Relaxed structures from a DFT study of these cases:
- SiH3Cl adsorbed on bare Si(100), with buckled dimers (p(2×2))
- the reaction SiH3Cl → SiH3* + Cl* on bare Si(100), with buckled dimers (p(2×2))

They can include metastable forms and reference structures, such as a clean host or a free molecule. Learned potentials proposed many of the starting structures, and made any amorphous part.

A slab (ClH19Si57), relaxed in r2SCAN+rVV10 with the first 32 atoms held:
77
Lattice="10.8715 0 0 0 10.8715 0 0 0 27.5" pbc="T T F"
H 0.814 0.798 6.007
H 6.227 0.815 6
H 1.92 1.904 6.007
H 7.338 1.927 6
H 3.515 3.532 6.007
H 8.969 3.509 6
H 4.622 4.638 6.007
H 10.08 4.62 6
H 6.25 6.233 6.007
H 0.791 6.251 6
H 7.356 7.339 6.007
H 1.903 7.362 6
H 3.533 8.945 6
H 8.951 8.968 6.007
H 4.644 10.056 6
H 10.057 10.074 6.007
Si 0 0 6.928
Si 5.436 0 6.928
Si 2.718 2.718 6.928
Si 8.154 2.718 6.928
Si 0 5.436 6.928
Si 5.436 5.436 6.928
Si 2.718 8.154 6.928
Si 8.154 8.154 6.928
Si 4.077 1.359 8.287
Si 9.513 1.359 8.287
Si 1.359 4.077 8.287
Si 6.795 4.077 8.287
Si 4.077 6.795 8.287
Si 9.513 6.795 8.287
Si 1.359 9.513 8.287
Si 6.795 9.513 8.287
Si 8.136 0.019 9.637
Si 5.479 2.675 9.637
Si 10.83 2.755 9.645
Si 2.714 5.44 9.649
Si 8.166 5.434 9.647
Si 0.049 8.105 9.638
Si 5.4 8.195 9.645
Si 2.721 10.86 9.647
Si 1.345 1.385 10.925
Si 4.107 4.048 10.91
Si 6.77 6.81 10.925
Si 9.53 9.496 10.877
Si 6.81 1.344 11.093
Si 9.498 4.1 11.086
Si 1.381 6.773 11.097
Si 4.054 9.527 11.085
Si 2.717 2.724 12.249
Si 5.43 5.438 12.249
Si 8.173 8.173 12.225
Si 10.853 10.853 12.224
Si 5.405 0.019 12.485
Si 8.135 2.749 12.485
Si 0.031 5.402 12.5
Si 2.752 8.123 12.5
Si 9.653 1.413 13.73
Si 9.477 6.86 13.718
Si 6.74 9.372 13.731
Si 1.294 9.549 13.717
Si 4.101 1.533 13.784
Si 1.44 3.96 13.765
Si 6.621 4.052 13.785
Si 4.194 6.714 13.766
Si 2.039 0.752 14.484
Si 7.402 6.115 14.485
Si 8.704 10.32 14.473
Si 3.279 4.875 14.941
Si 10.356 8.669 14.951
Si 0.449 2.304 15.17
Si 5.849 7.704 15.171
Si 4.994 3.16 15.272
Cl 2.631 5.52 16.825
Si 10.521 8.513 17.281
H 0.68 7.541 17.707
H 9.187 8.108 17.791
H 10.853 9.869 17.788

A slab (ClH19Si57), relaxed in r2SCAN+rVV10 with the first 32 atoms held:
77
Lattice="10.8715 0 0 0 10.8715 0 0 0 27.5" pbc="T T F"
H 0.814 0.798 6.007
H 6.227 0.815 6
H 1.92 1.904 6.007
H 7.338 1.927 6
H 3.515 3.532 6.007
H 8.969 3.509 6
H 4.622 4.638 6.007
H 10.08 4.62 6
H 6.25 6.233 6.007
H 0.791 6.251 6
H 7.356 7.339 6.007
H 1.903 7.362 6
H 3.533 8.945 6
H 8.951 8.968 6.007
H 4.644 10.056 6
H 10.057 10.074 6.007
Si 0 0 6.928
Si 5.436 0 6.928
Si 2.718 2.718 6.928
Si 8.154 2.718 6.928
Si 0 5.436 6.928
Si 5.436 5.436 6.928
Si 2.718 8.154 6.928
Si 8.154 8.154 6.928
Si 4.077 1.359 8.287
Si 9.513 1.359 8.287
Si 1.359 4.077 8.287
Si 6.795 4.077 8.287
Si 4.077 6.795 8.287
Si 9.513 6.795 8.287
Si 1.359 9.513 8.287
Si 6.795 9.513 8.287
Si 8.143 0.011 9.644
Si 5.483 2.67 9.64
Si 10.827 2.764 9.643
Si 2.708 5.446 9.644
Si 8.165 5.427 9.644
Si 0.046 8.108 9.642
Si 5.39 8.2 9.643
Si 2.728 10.86 9.644
Si 1.339 1.38 10.901
Si 4.101 4.052 10.896
Si 6.773 6.816 10.902
Si 9.534 9.491 10.9
Si 6.816 1.337 11.099
Si 9.491 4.099 11.099
Si 1.38 6.775 11.098
Si 4.056 9.535 11.1
Si 10.869 0.002 12.226
Si 2.718 2.717 12.219
Si 5.433 5.438 12.22
Si 8.152 8.157 12.228
Si 5.432 0.005 12.509
Si 8.148 2.723 12.504
Si 0 5.438 12.506
Si 2.717 8.155 12.506
Si 1.376 3.925 13.731
Si 4.228 6.78 13.738
Si 9.658 1.365 13.757
Si 4.082 1.523 13.762
Si 6.636 4.078 13.756
Si 9.514 6.948 13.76
Si 6.788 9.363 13.763
Si 1.21 9.518 13.758
Si 2.022 0.71 14.481
Si 7.447 6.138 14.48
Si 8.849 10.175 14.493
Si 3.365 4.788 14.63
Si 0.449 2.285 15.195
Si 5.004 3.161 15.239
Si 5.87 7.7 15.206
Si 10.425 8.605 15.214
Cl 2.551 5.585 16.894
H 2.798 2.78 17.655
Si 3.143 4.079 18.252
H 4.579 4.264 18.512
H 2.319 4.387 19.44

A slab (ClH19Si57), relaxed in r2SCAN+rVV10 with the first 32 atoms held:
77
Lattice="10.8715 0 0 0 10.8715 0 0 0 27.5" pbc="T T F"
H 0.814 0.798 6.007
H 6.227 0.815 6
H 1.92 1.904 6.007
H 7.338 1.927 6
H 3.515 3.532 6.007
H 8.969 3.509 6
H 4.622 4.638 6.007
H 10.08 4.62 6
H 6.25 6.233 6.007
H 0.791 6.251 6
H 7.356 7.339 6.007
H 1.903 7.362 6
H 3.533 8.945 6
H 8.951 8.968 6.007
H 4.644 10.056 6
H 10.057 10.074 6.007
Si 0 0 6.928
Si 5.436 0 6.928
Si 2.718 2.718 6.928
Si 8.154 2.718 6.928
Si 0 5.436 6.928
Si 5.436 5.436 6.928
Si 2.718 8.154 6.928
Si 8.154 8.154 6.928
Si 4.077 1.359 8.287
Si 9.513 1.359 8.287
Si 1.359 4.077 8.287
Si 6.795 4.077 8.287
Si 4.077 6.795 8.287
Si 9.513 6.795 8.287
Si 1.359 9.513 8.287
Si 6.795 9.513 8.287
Si 8.144 0.011 9.645
Si 5.478 2.679 9.644
Si 10.826 2.764 9.642
Si 2.708 5.446 9.645
Si 8.172 5.418 9.641
Si 0.039 8.111 9.644
Si 5.392 8.198 9.638
Si 2.726 10.864 9.646
Si 1.334 1.384 10.905
Si 4.098 4.062 10.913
Si 6.778 6.812 10.886
Si 9.528 9.492 10.913
Si 6.82 1.347 11.093
Si 9.497 4.093 11.106
Si 1.371 6.77 11.093
Si 4.058 9.532 11.093
Si 0.001 0 12.236
Si 2.718 2.717 12.236
Si 5.468 5.422 12.217
Si 8.168 8.121 12.217
Si 5.432 0.013 12.49
Si 8.154 2.716 12.516
Si 0.003 5.436 12.516
Si 2.705 8.158 12.491
Si 4.18 6.747 13.711
Si 6.843 9.41 13.71
Si 9.671 1.365 13.775
Si 4.08 1.506 13.766
Si 1.353 3.919 13.775
Si 6.669 4.112 13.751
Si 9.478 6.921 13.751
Si 1.211 9.509 13.767
Si 2.022 0.696 14.5
Si 3.429 4.683 14.497
Si 8.907 10.16 14.497
Si 7.683 5.907 14.898
Si 5.98 7.61 14.967
Si 0.452 2.267 15.231
Si 5.028 3.154 15.195
Si 10.436 8.561 15.197
Cl 8.192 5.399 16.852
Si 5.397 8.203 17.15
H 4.353 9.26 17.106
H 4.863 7.017 17.865
H 6.592 8.726 17.858

A slab (ClH19Si57), relaxed in r2SCAN+rVV10 with the first 32 atoms held:
77
Lattice="10.8715 0 0 0 10.8715 0 0 0 27.5" pbc="T T F"
H 0.814 0.798 6.007
H 6.227 0.815 6
H 1.92 1.904 6.007
H 7.338 1.927 6
H 3.515 3.532 6.007
H 8.969 3.509 6
H 4.622 4.638 6.007
H 10.08 4.62 6
H 6.25 6.233 6.007
H 0.791 6.251 6
H 7.356 7.339 6.007
H 1.903 7.362 6
H 3.533 8.945 6
H 8.951 8.968 6.007
H 4.644 10.056 6
H 10.057 10.074 6.007
Si 0 0 6.928
Si 5.436 0 6.928
Si 2.718 2.718 6.928
Si 8.154 2.718 6.928
Si 0 5.436 6.928
Si 5.436 5.436 6.928
Si 2.718 8.154 6.928
Si 8.154 8.154 6.928
Si 4.077 1.359 8.287
Si 9.513 1.359 8.287
Si 1.359 4.077 8.287
Si 6.795 4.077 8.287
Si 4.077 6.795 8.287
Si 9.513 6.795 8.287
Si 1.359 9.513 8.287
Si 6.795 9.513 8.287
Si 5.475 2.679 9.648
Si 10.83 2.762 9.637
Si 8.168 5.425 9.639
Si 2.699 5.453 9.646
Si 5.393 8.194 9.635
Si 2.733 10.856 9.636
Si 8.148 0.009 9.652
Si 0.039 8.113 9.652
Si 1.339 1.369 10.889
Si 4.1 4.079 10.907
Si 6.791 6.829 10.892
Si 9.529 9.489 10.929
Si 6.812 1.341 11.101
Si 9.499 4.096 11.089
Si 1.37 6.774 11.112
Si 4.055 9.523 11.085
Si 0.006 0.011 12.243
Si 2.696 2.731 12.194
Si 5.444 5.469 12.207
Si 8.155 8.148 12.252
Si 8.167 2.715 12.498
Si 10.84 5.447 12.521
Si 2.727 8.153 12.508
Si 5.458 10.83 12.491
Si 3.981 1.394 13.681
Si 1.317 3.883 13.722
Si 6.77 4.227 13.692
Si 4.302 6.848 13.738
Si 9.651 1.35 13.774
Si 9.435 6.916 13.773
Si 6.77 9.321 13.797
Si 1.194 9.478 13.776
Si 1.926 0.676 14.513
Si 8.832 10.15 14.488
Si 3.249 4.921 14.574
Si 4.937 3.236 14.776
Si 7.587 6.037 14.961
Si 0.409 2.291 15.246
Si 10.395 8.573 15.186
Si 5.856 7.722 15.321
H 3.083 5.067 16.256
Si 4.231 3.984 16.824
Cl 8.225 5.277 16.812
H 5.041 4.963 17.584
H 3.307 3.189 17.667

A slab (ClH19Si57), relaxed in r2SCAN+rVV10 with the first 32 atoms held:
77
Lattice="10.8715 0 0 0 10.8715 0 0 0 27.5" pbc="T T F"
H 0.814 0.798 6.007
H 6.227 0.815 6
H 1.92 1.904 6.007
H 7.338 1.927 6
H 3.515 3.532 6.007
H 8.969 3.509 6
H 4.622 4.638 6.007
H 10.08 4.62 6
H 6.25 6.233 6.007
H 0.791 6.251 6
H 7.356 7.339 6.007
H 1.903 7.362 6
H 3.533 8.945 6
H 8.951 8.968 6.007
H 4.644 10.056 6
H 10.057 10.074 6.007
Si 0 0 6.928
Si 5.436 0 6.928
Si 2.718 2.718 6.928
Si 8.154 2.718 6.928
Si 0 5.436 6.928
Si 5.436 5.436 6.928
Si 2.718 8.154 6.928
Si 8.154 8.154 6.928
Si 4.077 1.359 8.287
Si 9.513 1.359 8.287
Si 1.359 4.077 8.287
Si 6.795 4.077 8.287
Si 4.077 6.795 8.287
Si 9.513 6.795 8.287
Si 1.359 9.513 8.287
Si 6.795 9.513 8.287
Si 8.135 0.02 9.637
Si 5.48 2.675 9.637
Si 10.83 2.753 9.646
Si 2.714 5.44 9.648
Si 8.166 5.433 9.647
Si 0.049 8.105 9.637
Si 5.399 8.196 9.645
Si 2.721 10.86 9.649
Si 1.343 1.382 10.929
Si 4.106 4.048 10.909
Si 6.77 6.809 10.923
Si 9.529 9.496 10.874
Si 6.81 1.345 11.095
Si 9.495 4.097 11.087
Si 1.381 6.774 11.095
Si 4.057 9.531 11.087
Si 2.717 2.725 12.249
Si 5.43 5.437 12.246
Si 8.171 8.174 12.218
Si 10.85 10.849 12.227
Si 5.408 0.022 12.492
Si 8.132 2.748 12.492
Si 0.029 5.403 12.494
Si 2.753 8.126 12.496
Si 9.653 1.409 13.738
Si 9.479 6.865 13.707
Si 6.752 9.375 13.732
Si 1.293 9.543 13.718
Si 4.099 1.538 13.79
Si 1.437 3.963 13.76
Si 6.617 4.056 13.79
Si 4.199 6.722 13.759
Si 2.037 0.749 14.482
Si 7.405 6.12 14.479
Si 8.717 10.315 14.499
Si 3.264 4.898 14.935
Si 10.369 8.653 14.962
Si 0.452 2.305 15.168
Si 5.855 7.707 15.168
Si 4.977 3.179 15.278
Cl 2.579 5.591 16.793
Si 10.664 8.259 17.262
H 10.467 6.815 17.534
H 1.148 8.688 17.679
H 9.643 9.044 18.002

A slab (ClH19Si57), relaxed in r2SCAN+rVV10 with the first 32 atoms held:
77
Lattice="10.8715 0 0 0 10.8715 0 0 0 27.5" pbc="T T F"
H 0.814 0.798 6.007
H 6.227 0.815 6
H 1.92 1.904 6.007
H 7.338 1.927 6
H 3.515 3.532 6.007
H 8.969 3.509 6
H 4.622 4.638 6.007
H 10.08 4.62 6
H 6.25 6.233 6.007
H 0.791 6.251 6
H 7.356 7.339 6.007
H 1.903 7.362 6
H 3.533 8.945 6
H 8.951 8.968 6.007
H 4.644 10.056 6
H 10.057 10.074 6.007
Si 0 0 6.928
Si 5.436 0 6.928
Si 2.718 2.718 6.928
Si 8.154 2.718 6.928
Si 0 5.436 6.928
Si 5.436 5.436 6.928
Si 2.718 8.154 6.928
Si 8.154 8.154 6.928
Si 4.077 1.359 8.287
Si 9.513 1.359 8.287
Si 1.359 4.077 8.287
Si 6.795 4.077 8.287
Si 4.077 6.795 8.287
Si 9.513 6.795 8.287
Si 1.359 9.513 8.287
Si 6.795 9.513 8.287
Si 8.144 0.011 9.645
Si 5.478 2.679 9.644
Si 10.826 2.764 9.642
Si 2.707 5.446 9.645
Si 8.172 5.418 9.641
Si 0.039 8.112 9.644
Si 5.392 8.198 9.638
Si 2.725 10.865 9.646
Si 1.334 1.384 10.906
Si 4.098 4.061 10.912
Si 6.779 6.812 10.885
Si 9.529 9.492 10.913
Si 6.82 1.348 11.093
Si 9.497 4.093 11.106
Si 1.371 6.77 11.093
Si 4.058 9.532 11.093
Si 0.001 0.001 12.237
Si 2.719 2.717 12.236
Si 5.468 5.422 12.215
Si 8.168 8.121 12.216
Si 5.432 0.013 12.489
Si 8.153 2.716 12.515
Si 0.002 5.437 12.516
Si 2.705 8.159 12.49
Si 6.67 4.114 13.75
Si 4.179 6.747 13.707
Si 6.843 9.41 13.707
Si 9.669 1.366 13.775
Si 4.081 1.506 13.766
Si 1.354 3.92 13.774
Si 9.477 6.92 13.751
Si 1.212 9.51 13.766
Si 2.024 0.695 14.502
Si 3.431 4.682 14.495
Si 8.907 10.16 14.496
Si 7.681 5.908 14.901
Si 5.978 7.611 14.964
Si 0.452 2.267 15.228
Si 5.031 3.152 15.195
Si 10.437 8.561 15.195
Cl 8.187 5.401 16.856
H 4.307 9.298 17.02
Si 5.349 8.241 17.123
H 4.789 7.073 17.849
H 6.521 8.781 17.856

A slab (ClH19Si57), relaxed in r2SCAN+rVV10 with the first 32 atoms held:
77
Lattice="10.8715 0 0 0 10.8715 0 0 0 27.5" pbc="T T F"
H 0.814 0.797 6.007
H 6.227 0.815 6
H 1.92 1.904 6.007
H 7.338 1.927 6
H 3.515 3.532 6.007
H 8.969 3.509 6
H 4.622 4.638 6.007
H 10.08 4.62 6
H 6.25 6.233 6.007
H 0.791 6.251 6
H 7.356 7.339 6.007
H 1.903 7.362 6
H 3.533 8.945 6
H 8.951 8.968 6.007
H 4.644 10.056 6
H 10.057 10.074 6.007
Si 0 0 6.928
Si 5.436 0 6.928
Si 2.718 2.718 6.928
Si 8.154 2.718 6.928
Si 0 5.436 6.928
Si 5.436 5.436 6.928
Si 2.718 8.154 6.928
Si 8.154 8.154 6.928
Si 4.077 1.359 8.287
Si 9.513 1.359 8.287
Si 1.359 4.077 8.287
Si 6.795 4.077 8.287
Si 4.077 6.795 8.287
Si 9.513 6.795 8.287
Si 1.359 9.513 8.287
Si 6.795 9.513 8.287
Si 8.143 0.011 9.643
Si 5.484 2.671 9.641
Si 10.825 2.764 9.644
Si 2.71 5.445 9.644
Si 8.163 5.427 9.646
Si 0.047 8.107 9.641
Si 5.389 8.2 9.645
Si 2.726 10.862 9.645
Si 1.339 1.383 10.903
Si 4.102 4.052 10.899
Si 6.77 6.814 10.905
Si 9.534 9.491 10.897
Si 6.817 1.337 11.1
Si 9.489 4.098 11.102
Si 1.381 6.773 11.097
Si 4.056 9.538 11.101
Si 10.865 0.004 12.224
Si 2.72 2.718 12.225
Si 5.435 5.433 12.228
Si 8.155 8.154 12.224
Si 5.432 0.009 12.508
Si 8.146 2.722 12.511
Si 0.004 5.434 12.505
Si 2.716 8.156 12.504
Si 1.381 3.929 13.739
Si 4.227 6.786 13.739
Si 9.663 1.368 13.763
Si 4.087 1.526 13.769
Si 6.623 4.063 13.771
Si 9.514 6.94 13.753
Si 6.795 9.369 13.755
Si 1.203 9.514 13.751
Si 2.025 0.705 14.471
Si 7.455 6.118 14.473
Si 8.85 10.181 14.495
Si 3.368 4.799 14.633
Si 0.463 2.279 15.197
Si 5.89 7.694 15.188
Si 10.421 8.599 15.205
Si 4.99 3.162 15.269
H 2.776 8.357 16.174
Cl 2.4 5.575 16.961
Si 2.733 7.601 17.44
H 4.005 7.65 18.183
H 1.579 7.968 18.281
